Relaxed surfaces of Fe4Al2Co (R-3m)

Miller indices refer to the conventional cell with roughly a = 4.1 Å, c = 34.9 Å. A slab's termination, or an adsorbate's site, needn't be the most stable one. Unless it was free, the lattice is the bulk crystal's, which may come from another functional.

A (11-20) slab with H added as an adsorbate (Al20Co10Fe40H, net moment 98 μB), relaxed in RPBE with the first 42 atoms held:
71
Lattice="7.0715 0 0 2.3572 11.6563 0 0 0 22.3054" pbc="T T F"
Al 4.72 0.888 5.669
Al 2.332 4.086 5.685
Al 7.097 7.57 5.685
Al 4.709 10.768 5.669
Fe 0 0 5.769
Fe 4.763 3.39 5.752
Fe 7.033 4.992 5.771
Fe 2.396 6.665 5.771
Fe 4.666 8.266 5.752
Co 2.343 1.596 5.937
Fe 7.102 2.499 5.906
Fe 4.714 5.828 5.892
Fe 2.327 9.157 5.906
Co 7.085 10.06 5.937
Fe 3.536 0 7.771
Co 5.886 1.662 7.845
Fe 3.564 2.5 7.842
Fe 1.204 3.351 7.839
Fe 3.529 4.974 7.819
Fe 1.179 5.828 7.825
Fe 5.9 6.683 7.819
Fe 8.225 8.305 7.839
Fe 5.864 9.156 7.842
Co 3.543 9.994 7.845
Al 1.149 0.844 7.916
Al 5.909 4.148 7.879
Al 3.52 7.509 7.879
Al 8.279 10.812 7.916
Fe 0 0 9.903
Al 4.733 0.849 9.903
Co 2.394 1.652 9.903
Fe 7.079 2.51 9.903
Fe 4.732 3.342 9.903
Al 2.382 4.125 9.903
Fe 7.102 5.007 9.903
Fe 4.714 5.828 9.903
Fe 2.327 6.65 9.903
Al 7.047 7.532 9.903
Fe 4.696 8.314 9.903
Fe 2.349 9.146 9.903
Co 7.034 10.004 9.903
Al 4.696 10.807 9.903
Al 1.151 0.838 11.888
Al 5.915 4.142 11.935
Al 3.525 7.503 11.924
Al 8.278 10.807 11.894
Fe 3.533 0.004 12.026
Co 5.891 1.656 11.963
Fe 3.577 2.502 11.96
Fe 1.21 3.344 11.967
Fe 3.534 4.974 11.98
Fe 1.182 5.819 11.982
Fe 5.902 6.679 11.986
Fe 8.229 8.297 11.963
Fe 5.868 9.154 11.962
Co 3.545 9.99 11.959
Co 2.382 1.575 13.858
Fe 7.13 2.469 13.909
Fe 4.746 5.777 13.939
Fe 2.339 9.134 13.898
Co 7.099 10.02 13.873
Fe 7.09 4.982 14.044
Fe 2.411 6.638 14.023
Fe 4.682 8.232 14.044
Fe 2.382 11.625 14.037
Al 4.747 0.84 14.136
Fe 4.753 3.325 14.062
Al 2.359 4.063 14.111
Al 7.116 7.54 14.116
Al 4.732 10.74 14.127
H 5.633 4.552 14.995

A (11-20) slab with N added as an adsorbate (Al20Co10Fe40N, net moment 96.3 μB), relaxed in RPBE with the first 42 atoms held:
71
Lattice="7.0715 0 0 2.3572 11.6563 0 0 0 22.3054" pbc="T T F"
Al 4.72 0.888 5.669
Al 2.332 4.086 5.685
Al 7.097 7.57 5.685
Al 4.709 10.768 5.669
Fe 0 0 5.769
Fe 4.763 3.39 5.752
Fe 7.033 4.992 5.771
Fe 2.396 6.665 5.771
Fe 4.666 8.266 5.752
Co 2.343 1.596 5.937
Fe 7.102 2.499 5.906
Fe 4.714 5.828 5.892
Fe 2.327 9.157 5.906
Co 7.085 10.06 5.937
Fe 3.536 0 7.771
Co 5.886 1.662 7.845
Fe 3.564 2.5 7.842
Fe 1.204 3.351 7.839
Fe 3.529 4.974 7.819
Fe 1.179 5.828 7.825
Fe 5.9 6.683 7.819
Fe 8.225 8.305 7.839
Fe 5.864 9.156 7.842
Co 3.543 9.994 7.845
Al 1.149 0.844 7.916
Al 5.909 4.148 7.879
Al 3.52 7.509 7.879
Al 8.279 10.812 7.916
Fe 0 0 9.903
Al 4.733 0.849 9.903
Co 2.394 1.652 9.903
Fe 7.079 2.51 9.903
Fe 4.732 3.342 9.903
Al 2.382 4.125 9.903
Fe 7.102 5.007 9.903
Fe 4.714 5.828 9.903
Fe 2.327 6.65 9.903
Al 7.047 7.532 9.903
Fe 4.696 8.314 9.903
Fe 2.349 9.146 9.903
Co 7.034 10.004 9.903
Al 4.696 10.807 9.903
Al 1.134 0.855 11.876
Fe 3.531 2.473 11.908
Al 5.916 4.136 11.927
Fe 1.227 5.845 11.928
Al 3.545 7.5 11.917
Al 8.28 10.806 11.901
Co 5.868 1.653 12.003
Fe 1.198 3.36 11.999
Fe 3.549 4.958 12.02
Fe 5.93 6.663 12.03
Fe 8.247 8.305 11.958
Fe 5.87 9.14 11.964
Co 3.552 9.997 11.955
Fe 5.876 11.646 12.033
Co 2.325 1.568 13.859
Fe 2.347 9.151 13.901
Co 7.095 10.008 13.868
Fe 0.045 0.034 14.027
Fe 7.081 2.535 13.988
Fe 4.577 3.153 13.958
Fe 7.282 5.123 13.963
Fe 4.79 5.725 13.993
Fe 2.436 6.647 14.009
Al 7.132 7.585 14.15
Fe 4.674 8.194 14.056
Al 4.726 10.717 14.14
Al 4.717 0.76 14.198
Al 2.367 4.06 14.174
N 5.924 4.147 14.546
